Relaxed surfaces of La3Ga5O12 (C2)

Miller indices refer to the conventional cell with roughly a = 10.6 Å, b = 9.3 Å, c = 5.7 Å, beta = 106.0°. A slab's termination, or an adsorbate's site, needn't be the most stable one. Unless it was free, the lattice is the bulk crystal's, which may come from another functional.

A (110) slab (10 Ga, 6 La and 24 O atoms), relaxed in r2SCAN with the first 20 atoms held:
40
Lattice="5.7457 0 0 1.3511 6.8918 0 0 0 29.3268" pbc="T T F"
O 1.877 0.654 11.922
O 4.49 4.629 11.927
Ga 6.171 5.429 11.886
O 1.655 4.02 12.232
La 5.746 2.084 12.348
Ga 3.207 4.197 13.249
O 6.352 6.674 13.203
O 3.869 2.598 13.75
La 2.873 0.531 14.001
O 3.013 5.395 14.628
O 0.745 1.374 14.699
Ga 1.351 6.172 15.331
O 6.172 4.466 15.36
Ga 0.926 2.765 15.859
O 4.083 0.03 16.064
O 2.606 2.774 16.66
La 4.224 4.787 16.805
O 2.276 6.249 17.036
Ga 3.89 1.481 17.174
O 5.442 2.507 17.288
O 4.961 0.665 7.975
O 5.015 4.106 8.521
Ga 5.629 6.02 8.734
Ga 5.33 2.228 8.856
O 3.923 6.441 9.297
O 1.239 2.399 9.717
La 2.981 4.366 9.921
Ga 2.447 1.091 10.239
O 6.755 5.788 10.203
O 4.06 2.094 10.354
O 5.907 4.979 18.783
Ga 1.8 5.879 18.765
O 3.274 1.194 18.876
La 1.283 2.578 19.082
O 3.044 4.501 19.198
O 0.478 0.443 19.846
Ga 4.644 4.623 20.222
O 5.309 2.984 20.68
La 4.277 0.866 20.922
O 4.679 5.883 21.474

A (100) slab (15 Ga, 9 La and 36 O atoms), relaxed in r2SCAN with the first 36 atoms held:
60
Lattice="5.7457 0 0 0 9.4398 0 0 0 33.543" pbc="T T F"
O 2.732 3.649 12.798
O 5.139 5.564 12.842
O 5.32 2.48 12.973
O 2.518 7.094 13.084
O 0.304 9.173 13.081
O 3.139 0.373 13.316
Ga 4.82 0.951 13.871
Ga 1.855 8.553 13.906
Ga 2.539 3.833 14.615
Ga 5.32 5.671 14.65
O 1.255 5.093 15.205
O 1.877 2.374 15.437
O 4.091 4.453 15.441
O 4.821 7.2 15.548
O 5.001 0.844 15.679
O 1.662 8.369 15.724
La 2.873 0.775 16.772
La 0 3.043 16.772
La 2.873 6.366 16.772
Ga 0 8.389 16.772
O 4.083 8.369 17.82
O 0.745 0.844 17.864
O 0.925 7.2 17.995
O 3.869 2.374 18.106
O 1.655 4.453 18.102
O 4.49 5.093 18.338
Ga 3.207 3.833 18.928
Ga 0.426 5.671 18.893
Ga 3.89 8.553 19.637
Ga 0.926 0.951 19.672
O 2.606 0.373 20.227
O 3.228 7.094 20.459
O 5.442 9.173 20.462
O 0.426 2.48 20.57
O 3.013 3.649 20.745
O 0.606 5.564 20.701
O 2.32 0.183 8.399
Ga 3.629 0.731 9.583
Ga 1.186 8.723 9.558
O 5.391 0.336 10.08
O 0.493 7.169 10.252
O 3.325 2.376 10.462
O 0.164 3.717 10.812
O 2.61 9.047 10.833
La 1.34 5.481 11.579
La 1.408 1.697 11.67
Ga 4.341 3.353 11.709
La 4.384 7.911 11.883
La 1.362 7.911 21.66
Ga 1.404 3.353 21.834
La 4.338 1.697 21.873
La 4.406 5.481 21.964
O 5.582 3.717 22.731
O 3.136 9.047 22.71
O 2.421 2.376 23.081
O 5.253 7.169 23.291
O 0.355 0.336 23.463
Ga 2.117 0.731 23.96
Ga 4.56 8.723 23.985
O 3.426 0.183 25.144

A (110) slab (10 Ga, 6 La and 24 O atoms), relaxed in r2SCAN with the first 17 atoms held:
40
Lattice="5.7457 0 0 1.3511 6.8918 0 0 0 27.9198" pbc="T T F"
O 6.172 4.466 11.293
Ga 1.351 6.172 11.265
Ga 0.926 2.765 11.793
O 4.083 0.03 11.997
O 2.606 2.774 12.594
La 4.224 4.787 12.739
O 2.276 6.249 12.97
Ga 3.89 1.481 13.107
O 5.442 2.507 13.221
O 3.228 1.081 14.734
O 5.842 5.056 14.739
Ga 1.777 5.856 14.699
O 3.006 4.446 15.044
La 1.351 2.511 15.16
O 0.606 0.209 16.015
Ga 4.558 4.624 16.061
O 5.22 3.025 16.562
O 1.873 0.801 7.769
La 5.784 1.669 8.169
O 4.515 4.712 8.329
O 1.542 3.549 8.6
Ga 6.076 4.71 9.202
Ga 3.21 3.875 9.322
O 6.539 6.447 9.416
La 2.804 0.311 9.72
O 4.049 2.337 9.751
O 0.881 1.339 10.656
O 3.006 5.189 10.661
La 4.156 0.935 16.744
O 4.354 5.819 17.403
O 2.189 2.092 17.477
Ga 2.681 6.635 18.125
O 1.661 5.07 18.187
Ga 2.288 3.414 18.742
O 5.404 0.645 18.888
Ga 5.369 2.328 19.426
O 3.978 3.464 19.522
La 5.42 5.531 19.649
O 3.698 6.817 19.661
O 0.971 3.267 20.073

A (22-1) slab (20 Ga, 12 La and 48 O atoms), relaxed in r2SCAN with the first 34 atoms held:
80
Lattice="7.023 0 0 -1.532 12.1645 0 0 0 27.7509" pbc="T T F"
Ga 2.288 2.674 11.813
O 5.531 0.31 11.949
O -1.242 9.967 11.886
O 1.026 11.352 11.982
La 1.086 8.907 12.058
Ga 0.508 5.648 12.2
Ga -0.826 11.846 12.286
Ga 4.395 8.953 12.536
La 5.95 2.56 12.647
O 1.149 1.548 12.713
La 3.872 5.574 12.709
O 3.729 3.181 12.767
Ga 2.6 11.743 12.856
O 6.275 4.853 13.25
O 1.655 6.672 13.321
O 3.089 9.981 13.38
O 4.915 7.561 13.554
O -1.079 11.618 14.197
O 3.8 0.485 14.448
O 0.511 9.042 14.576
Ga 1.182 7.324 15.001
O 6.208 2.453 15.074
O 4.426 4.96 15.138
La 1.513 1.393 15.246
O 1.453 3.838 15.17
Ga -0.598 10.299 15.388
Ga -0.399 4.332 15.474
Ga 4.822 1.439 15.725
La 4.844 7.211 15.835
O 0.044 6.198 15.901
La 2.767 10.224 15.897
Ga 3.027 4.229 16.044
O 2.624 7.831 15.955
O 5.169 9.503 16.439
O 4.257 3.569 8.236
O 0.394 11.641 8.259
O 0.554 2.294 8.362
O -0.155 5.449 8.631
O 2.104 6.786 8.835
O 3.34 11.144 8.821
La 1.999 4.244 8.887
O 5.342 7.916 8.914
Ga 1.681 10.563 8.885
Ga 1.528 1.021 9.22
La 5.314 1.586 9.158
Ga 0.214 7.184 9.24
Ga 5.381 4.614 9.265
La 5.431 10.204 9.444
O 0.738 9.154 9.513
Ga 3.723 7.255 9.6
O 2.824 1.998 10.14
O 4.173 5.592 10.295
O 0.363 0.181 10.357
O 5.907 3.298 10.479
O 0.02 7.006 11.099
O 3.371 8.383 11.07
O 1.625 4.403 11.372
O 3.501 2.463 16.573
O 0.571 11.201 16.571
O 5.224 0.035 16.826
O 6.377 4.012 17.334
O 0.793 1.277 17.64
O 2.88 5.108 17.662
O 0.311 8.222 18.079
Ga 5.738 9.124 18.224
O 2.983 9.826 18.323
Ga 0.174 11.941 18.262
O 4.877 7.475 18.362
Ga -0.049 2.666 18.506
Ga 2.022 8.383 18.537
La 0.089 5.688 18.741
La 3.42 2.988 19.035
Ga 3.758 6.125 19.003
O -1.055 10.734 19.045
La 3.76 11.933 19.083
O 3.064 0.476 19.233
O 5.529 1.996 19.394
O 1.142 3.678 19.478
O 2.236 6.958 19.609
O 4.874 4.931 19.72

A (11-1) slab (15 Ga, 9 La and 36 O atoms), relaxed in r2SCAN with the first 20 atoms held:
60
Lattice="7.023 0 0 -0.4266 8.1626 0 0 0 29.4086" pbc="T T F"
La 1.086 8.011 12.571
O 6.208 0.892 12.827
O 1.655 5.46 12.861
Ga 4.395 7.867 13.03
O 4.915 6.187 13.423
O 1.453 2.129 13.456
Ga 6.624 2.465 13.929
O 4.426 3.175 13.865
O 3.516 0.321 14.208
Ga 3.027 2.148 14.414
Ga 1.182 5.404 14.663
O 0.511 7.152 14.942
O 0.044 4.016 15.051
La 4.844 4.974 15.386
O 6.37 1.509 15.599
O 2.624 5.498 15.739
O 2.694 2.36 16.234
Ga 6.425 7.992 16.181
La 2.767 7.724 16.62
O 5.169 6.849 16.837
O -0.099 6.341 7.863
O 2.654 2.713 8.17
La 1.871 4.753 8.189
O 2.22 7.17 8.811
O 6.687 3.729 8.869
Ga 5.914 5.346 9.004
Ga 0.398 7.542 9.212
O 5.365 8.093 9.343
O 4.188 5.412 9.531
Ga 3.774 7.282 9.746
Ga 2.481 2.234 9.881
O 1.231 0.892 10.304
La 6.039 2.009 10.311
O 1.884 3.968 10.533
O -0.082 6.192 10.602
O 3.899 2.269 10.998
O 3.311 7.45 11.54
Ga 0.572 4.731 11.553
La 3.899 4.576 11.91
O 6.312 3.63 12.17
La 0.393 2.873 17.284
O 5.117 3.963 17.514
O 0.964 0.317 17.634
Ga 3.722 2.802 17.714
O 0.289 5.144 18.277
O 4.407 1.388 18.637
O 2.995 6.494 18.647
O 2.321 3.406 18.748
Ga 5.574 5.394 18.864
Ga 1.845 5.205 19.214
Ga 0.421 0.142 19.432
O -0.023 1.985 19.776
O 5.7 7.066 19.771
Ga 5.241 2.41 20.086
O 4.948 4.219 20.177
O 1.864 0.264 20.549
La 3.471 7.442 20.683
La 2.189 2.692 20.999
O 2.036 5.031 21.016
O 4.228 1.598 21.404
